Relaxed structures from a DFT study of Ru(cymene) adsorbed on Ru(10-11)

They can include metastable forms and reference structures, such as a clean host or a free molecule. Learned potentials proposed many of the starting structures, and made any amorphous part.

A slab (C10H14Ru97), relaxed in rev-vdW-DF2 with the first 48 atoms held:
121
Lattice="12.7002 0 0 -2.2867 12.4927 0 0 0 25" pbc="T T F"
Ru -0.196 1.928 6
Ru 6.154 1.928 6
Ru 1.54 4.01 6
Ru 7.89 4.01 6
Ru 3.275 6.092 6
Ru 9.625 6.092 6
Ru -1.339 8.174 6
Ru 5.011 8.174 6
Ru 0.396 10.256 6
Ru 6.746 10.256 6
Ru 2.132 12.338 6
Ru 8.482 12.338 6
Ru 2.401 1.528 6.343
Ru 8.751 1.528 6.343
Ru 4.136 3.61 6.343
Ru 10.486 3.61 6.343
Ru -0.478 5.692 6.343
Ru 5.872 5.692 6.343
Ru 1.257 7.774 6.343
Ru 7.607 7.774 6.343
Ru 2.993 9.856 6.343
Ru 9.343 9.856 6.343
Ru -1.622 11.938 6.343
Ru 4.728 11.938 6.343
Ru 4.419 1.61 8.058
Ru 10.769 1.61 8.058
Ru -0.196 3.692 8.058
Ru 6.154 3.692 8.058
Ru 1.54 5.774 8.058
Ru 7.89 5.774 8.058
Ru 3.275 7.856 8.058
Ru 9.625 7.856 8.058
Ru -1.339 9.939 8.058
Ru 5.011 9.939 8.058
Ru 0.396 12.021 8.058
Ru 6.746 12.021 8.058
Ru 0.665 1.21 8.401
Ru 7.015 1.21 8.401
Ru 2.401 3.292 8.401
Ru 8.751 3.292 8.401
Ru 4.136 5.374 8.401
Ru 10.486 5.374 8.401
Ru -0.478 7.456 8.401
Ru 5.872 7.456 8.401
Ru 1.257 9.539 8.401
Ru 7.607 9.539 8.401
Ru 2.993 11.621 8.401
Ru 9.343 11.621 8.401
Ru 2.693 1.298 10.124
Ru 9.031 1.298 10.147
Ru 10.763 3.378 10.146
Ru 9.619 9.612 10.123
Ru 4.412 3.382 10.152
Ru -0.206 5.463 10.152
Ru 6.149 5.461 10.152
Ru 1.535 7.545 10.155
Ru 7.881 7.543 10.153
Ru 3.268 9.624 10.156
Ru -1.346 11.708 10.166
Ru 5.003 11.712 10.152
Ru 5.275 0.9 10.481
Ru 11.627 0.896 10.506
Ru 0.655 2.97 10.485
Ru 7.011 2.978 10.485
Ru 2.392 5.061 10.482
Ru 8.747 5.06 10.485
Ru 4.131 7.143 10.482
Ru 10.478 7.141 10.48
Ru -0.489 9.23 10.478
Ru 5.867 9.228 10.482
Ru 1.245 11.311 10.477
Ru 7.611 11.315 10.485
Ru 7.305 0.958 12.143
Ru 2.698 3.045 12.142
Ru 9.061 3.036 12.142
Ru 4.44 5.123 12.146
Ru 10.786 5.134 12.144
Ru -0.18 7.21 12.146
Ru 6.174 7.203 12.146
Ru 1.564 9.284 12.145
Ru 7.906 9.291 12.143
Ru 3.291 11.369 12.144
Ru 0.957 0.952 12.189
Ru 9.65 11.376 12.192
Ru 3.53 0.591 12.417
Ru 5.266 2.666 12.429
Ru 7.013 4.741 12.428
Ru 0.661 4.756 12.424
Ru 2.397 6.83 12.43
Ru 8.742 6.834 12.43
Ru 4.127 8.904 12.43
Ru 10.464 8.912 12.413
Ru -0.463 10.961 12.437
Ru 5.854 10.988 12.423
Ru 9.845 0.517 12.467
Ru 11.677 2.718 12.474
Ru 11.825 0.739 14.057
H -0.57 11.011 14.673
H 3.01 0.674 14.886
H 8.556 1.552 15.519
H 1.606 11.764 15.541
H 9.46 3.081 15.608
H 9.581 10.592 15.593
C -0.542 11.551 15.662
C 9.612 11.674 15.731
C -1.832 12.348 15.749
C 0.722 12.401 15.689
H 1.367 1.84 15.826
H 7.446 11.844 15.75
C 8.391 12.388 15.811
C 0.434 1.278 15.856
C 10.66 1.32 15.927
C 11.914 1.992 15.954
C 9.369 2.075 16.043
H 11.935 3.083 16.002
H 0.434 9.862 16.61
H 3.121 0.435 16.651
H -1.337 9.773 16.685
C -0.48 10.458 16.738
H 9.085 2.182 17.103
H -0.462 10.91 17.743

A slab (C10H14Ru97), relaxed in rev-vdW-DF2 with the first 48 atoms held:
121
Lattice="12.7002 0 0 -2.2867 12.4927 0 0 0 25" pbc="T T F"
Ru -0.196 1.928 6
Ru 6.154 1.928 6
Ru 1.54 4.01 6
Ru 7.89 4.01 6
Ru 3.275 6.092 6
Ru 9.625 6.092 6
Ru -1.339 8.174 6
Ru 5.011 8.174 6
Ru 0.396 10.256 6
Ru 6.746 10.256 6
Ru 2.132 12.338 6
Ru 8.482 12.338 6
Ru 2.401 1.528 6.343
Ru 8.751 1.528 6.343
Ru 4.136 3.61 6.343
Ru 10.486 3.61 6.343
Ru -0.478 5.692 6.343
Ru 5.872 5.692 6.343
Ru 1.257 7.774 6.343
Ru 7.607 7.774 6.343
Ru 2.993 9.856 6.343
Ru 9.343 9.856 6.343
Ru -1.622 11.938 6.343
Ru 4.728 11.938 6.343
Ru 4.419 1.61 8.058
Ru 10.769 1.61 8.058
Ru -0.196 3.692 8.058
Ru 6.154 3.692 8.058
Ru 1.54 5.774 8.058
Ru 7.89 5.774 8.058
Ru 3.275 7.856 8.058
Ru 9.625 7.856 8.058
Ru -1.339 9.939 8.058
Ru 5.011 9.939 8.058
Ru 0.396 12.021 8.058
Ru 6.746 12.021 8.058
Ru 0.665 1.21 8.401
Ru 7.015 1.21 8.401
Ru 2.401 3.292 8.401
Ru 8.751 3.292 8.401
Ru 4.136 5.374 8.401
Ru 10.486 5.374 8.401
Ru -0.478 7.456 8.401
Ru 5.872 7.456 8.401
Ru 1.257 9.539 8.401
Ru 7.607 9.539 8.401
Ru 2.993 11.621 8.401
Ru 9.343 11.621 8.401
Ru 9.028 1.283 10.121
Ru -0.189 5.463 10.121
Ru 6.151 5.461 10.144
Ru 7.884 7.54 10.147
Ru 2.677 1.296 10.155
Ru 4.41 3.383 10.151
Ru 10.766 3.378 10.175
Ru 1.534 7.547 10.153
Ru 3.27 9.625 10.152
Ru 9.616 9.627 10.152
Ru -1.345 11.708 10.155
Ru 5.002 11.707 10.153
Ru 5.275 0.9 10.481
Ru 11.618 0.902 10.477
Ru 0.655 2.985 10.476
Ru 7.019 2.985 10.484
Ru 2.396 5.064 10.48
Ru 8.749 5.059 10.507
Ru 4.132 7.142 10.485
Ru 10.476 7.13 10.488
Ru -0.486 9.224 10.482
Ru 5.868 9.224 10.485
Ru 1.253 11.306 10.482
Ru 7.6 11.306 10.479
Ru 0.975 0.951 12.137
Ru 7.313 0.963 12.143
Ru 2.696 3.043 12.145
Ru 4.426 5.122 12.142
Ru -0.182 7.209 12.144
Ru 6.179 7.199 12.141
Ru 1.561 9.287 12.145
Ru 7.908 9.298 12.141
Ru 3.296 11.367 12.146
Ru 9.641 11.374 12.146
Ru 9.054 3.047 12.191
Ru 10.776 5.122 12.205
Ru 3.536 0.576 12.43
Ru 9.871 0.585 12.413
Ru 11.654 2.641 12.443
Ru 5.262 2.658 12.423
Ru 0.648 4.761 12.41
Ru 2.387 6.828 12.43
Ru 4.134 8.905 12.428
Ru 10.481 8.921 12.424
Ru -0.482 10.993 12.43
Ru 5.863 10.997 12.43
Ru 6.964 4.684 12.465
Ru 8.797 6.877 12.47
Ru 8.93 4.882 14.068
H 12.032 2.811 14.627
H 9.833 1.567 15.077
H 12.22 1.222 15.429
H 6.503 7.297 15.486
H 8.053 8.168 15.537
C 11.812 2.234 15.559
H 7.647 2.654 15.662
C 9.636 3.533 15.833
C 8.209 3.583 15.775
H 6.419 4.819 15.799
C 7.51 4.815 15.85
C 10.321 2.183 15.863
C 10.335 4.766 15.888
H 11.425 4.779 15.864
C 8.21 6.05 15.91
C 9.638 6.004 15.895
H 10.202 6.938 15.886
C 7.475 7.354 15.997
H -0.316 2.736 16.356
H 7.294 7.613 17.054
H 10.516 0.493 17.219
C 10.071 1.499 17.218
H 8.997 1.397 17.427
H 10.526 2.077 18.037

A slab (C10H14Ru97), relaxed in rev-vdW-DF2 with the first 48 atoms held:
121
Lattice="12.7002 0 0 -2.2867 12.4927 0 0 0 25" pbc="T T F"
Ru -0.196 1.928 6
Ru 6.154 1.928 6
Ru 1.54 4.01 6
Ru 7.89 4.01 6
Ru 3.275 6.092 6
Ru 9.625 6.092 6
Ru -1.339 8.174 6
Ru 5.011 8.174 6
Ru 0.396 10.256 6
Ru 6.746 10.256 6
Ru 2.132 12.338 6
Ru 8.482 12.338 6
Ru 2.401 1.528 6.343
Ru 8.751 1.528 6.343
Ru 4.136 3.61 6.343
Ru 10.486 3.61 6.343
Ru -0.478 5.692 6.343
Ru 5.872 5.692 6.343
Ru 1.257 7.774 6.343
Ru 7.607 7.774 6.343
Ru 2.993 9.856 6.343
Ru 9.343 9.856 6.343
Ru -1.622 11.938 6.343
Ru 4.728 11.938 6.343
Ru 4.419 1.61 8.058
Ru 10.769 1.61 8.058
Ru -0.196 3.692 8.058
Ru 6.154 3.692 8.058
Ru 1.54 5.774 8.058
Ru 7.89 5.774 8.058
Ru 3.275 7.856 8.058
Ru 9.625 7.856 8.058
Ru -1.339 9.939 8.058
Ru 5.011 9.939 8.058
Ru 0.396 12.021 8.058
Ru 6.746 12.021 8.058
Ru 0.665 1.21 8.401
Ru 7.015 1.21 8.401
Ru 2.401 3.292 8.401
Ru 8.751 3.292 8.401
Ru 4.136 5.374 8.401
Ru 10.486 5.374 8.401
Ru -0.478 7.456 8.401
Ru 5.872 7.456 8.401
Ru 1.257 9.539 8.401
Ru 7.607 9.539 8.401
Ru 2.993 11.621 8.401
Ru 9.343 11.621 8.401
Ru 2.678 1.298 10.145
Ru 9.041 1.298 10.123
Ru 4.411 3.378 10.143
Ru 3.27 9.612 10.124
Ru 10.764 3.383 10.153
Ru -0.201 5.461 10.152
Ru 6.147 5.462 10.156
Ru 1.531 7.543 10.152
Ru 7.885 7.546 10.155
Ru 9.618 9.624 10.155
Ru -1.346 11.71 10.152
Ru 5.004 11.708 10.166
Ru 5.274 0.897 10.506
Ru 11.626 0.899 10.479
Ru 0.66 2.979 10.485
Ru 7.003 2.968 10.487
Ru 2.396 5.061 10.485
Ru 8.742 5.061 10.483
Ru 4.129 7.141 10.48
Ru 10.481 7.143 10.482
Ru -0.483 9.228 10.481
Ru 5.861 9.231 10.476
Ru 1.263 11.315 10.487
Ru 7.596 11.311 10.476
Ru 0.956 0.958 12.143
Ru 2.705 3.037 12.141
Ru 9.055 3.037 12.139
Ru 4.434 5.133 12.142
Ru 10.789 5.122 12.146
Ru -0.175 7.205 12.146
Ru 6.17 7.213 12.145
Ru 1.559 9.289 12.142
Ru 7.912 9.285 12.145
Ru 9.638 11.371 12.145
Ru 7.312 0.954 12.193
Ru 3.299 11.378 12.2
Ru 9.878 0.586 12.414
Ru 11.617 2.663 12.43
Ru 0.662 4.742 12.428
Ru 7.011 4.753 12.43
Ru 2.392 6.834 12.43
Ru 8.749 6.834 12.429
Ru 4.121 8.919 12.415
Ru 10.477 8.905 12.43
Ru -0.496 10.988 12.422
Ru 5.89 10.972 12.431
Ru 3.491 0.522 12.468
Ru 5.314 2.711 12.465
Ru 5.47 0.738 14.061
H 6.765 4.209 14.781
H 8.46 2.338 14.95
H 1.41 10.241 15.321
H 0.213 11.545 15.519
H 8.301 4.697 15.555
H 3.858 10.694 15.643
H 5.685 12.379 15.572
C 6.942 0.22 15.716
C 7.412 4.061 15.674
C 6.671 1.621 15.822
C 7.827 2.601 15.824
C 3.617 11.752 15.759
C 4.265 1.055 15.949
C 5.309 2.014 15.949
C 1.154 11.132 15.912
C 2.254 12.149 15.86
H 3.227 1.392 15.99
H 5.051 3.073 15.988
H 6.848 4.426 16.547
H 0.978 10.814 16.954
C 8.678 2.413 17.092
H 9.554 3.077 17.056
H 9.039 1.38 17.192
H 8.095 2.661 17.993

A slab (C10H14Ru97), relaxed in rev-vdW-DF2 with the first 48 atoms held:
121
Lattice="12.7002 0 0 -2.2867 12.4927 0 0 0 25" pbc="T T F"
Ru -0.196 1.928 6
Ru 6.154 1.928 6
Ru 1.54 4.01 6
Ru 7.89 4.01 6
Ru 3.275 6.092 6
Ru 9.625 6.092 6
Ru -1.339 8.174 6
Ru 5.011 8.174 6
Ru 0.396 10.256 6
Ru 6.746 10.256 6
Ru 2.132 12.338 6
Ru 8.482 12.338 6
Ru 2.401 1.528 6.343
Ru 8.751 1.528 6.343
Ru 4.136 3.61 6.343
Ru 10.486 3.61 6.343
Ru -0.478 5.692 6.343
Ru 5.872 5.692 6.343
Ru 1.257 7.774 6.343
Ru 7.607 7.774 6.343
Ru 2.993 9.856 6.343
Ru 9.343 9.856 6.343
Ru -1.622 11.938 6.343
Ru 4.728 11.938 6.343
Ru 4.419 1.61 8.058
Ru 10.769 1.61 8.058
Ru -0.196 3.692 8.058
Ru 6.154 3.692 8.058
Ru 1.54 5.774 8.058
Ru 7.89 5.774 8.058
Ru 3.275 7.856 8.058
Ru 9.625 7.856 8.058
Ru -1.339 9.939 8.058
Ru 5.011 9.939 8.058
Ru 0.396 12.021 8.058
Ru 6.746 12.021 8.058
Ru 0.665 1.21 8.401
Ru 7.015 1.21 8.401
Ru 2.401 3.292 8.401
Ru 8.751 3.292 8.401
Ru 4.136 5.374 8.401
Ru 10.486 5.374 8.401
Ru -0.478 7.456 8.401
Ru 5.872 7.456 8.401
Ru 1.257 9.539 8.401
Ru 7.607 9.539 8.401
Ru 2.993 11.621 8.401
Ru 9.343 11.621 8.401
Ru 9.035 1.291 10.144
Ru 10.762 3.352 10.094
Ru -0.212 5.466 10.118
Ru 1.559 7.541 10.119
Ru 3.282 9.632 10.146
Ru 2.66 1.318 10.173
Ru 4.389 3.389 10.17
Ru 6.138 5.471 10.152
Ru 7.895 7.535 10.15
Ru 9.619 9.619 10.157
Ru -1.356 11.726 10.159
Ru 5.004 11.703 10.152
Ru 5.261 0.904 10.475
Ru 11.623 0.899 10.497
Ru 0.64 3.004 10.512
Ru 6.986 2.977 10.477
Ru 8.731 5.038 10.454
Ru 2.359 5.071 10.512
Ru 4.138 7.147 10.485
Ru 10.491 7.145 10.49
Ru 5.877 9.22 10.481
Ru -0.479 9.252 10.469
Ru 1.244 11.327 10.477
Ru 7.603 11.305 10.486
Ru 7.302 0.942 12.135
Ru 9.023 3.02 12.115
Ru 10.655 5.021 12.097
Ru 4.453 5.134 12.149
Ru 6.211 7.187 12.15
Ru 1.575 9.306 12.116
Ru 7.924 9.27 12.148
Ru 9.653 11.341 12.143
Ru 3.31 11.372 12.142
Ru 0.97 0.941 12.196
Ru 2.703 3.07 12.192
Ru -0.099 7.367 12.15
Ru 3.566 0.572 12.424
Ru 9.856 0.557 12.418
Ru 5.285 2.66 12.426
Ru 7.012 4.739 12.428
Ru 2.444 6.869 12.421
Ru 4.144 8.917 12.424
Ru -0.474 10.978 12.425
Ru 5.869 10.981 12.426
Ru 8.782 6.802 12.514
Ru 10.5 8.903 12.496
Ru 11.588 2.639 12.616
Ru 0.638 4.823 12.559
Ru 11.253 6.383 13.843
C 0.419 2.202 14.183
C 1.225 3.442 14.212
H 0.997 1.242 14.297
H 2.32 3.285 14.374
C 11.776 2.189 14.715
C 11.164 3.476 14.801
C 0.687 4.655 14.801
H 11.58 0.04 14.878
H 2.519 5.742 14.924
H 10.05 0.947 15.117
H 10.113 3.5 15.104
C -0.756 4.706 15.062
H 0.604 7.438 15.078
C 11.141 0.959 15.298
C 1.637 5.566 15.577
H 11.64 5.212 16.002
C 1.043 6.923 15.955
H 11.286 0.939 16.394
H 1.827 7.584 16.351
H 2.652 3.901 16.594
H 0.27 6.826 16.734
C 2.134 4.839 16.84
H 2.833 5.478 17.399
H 1.287 4.599 17.503
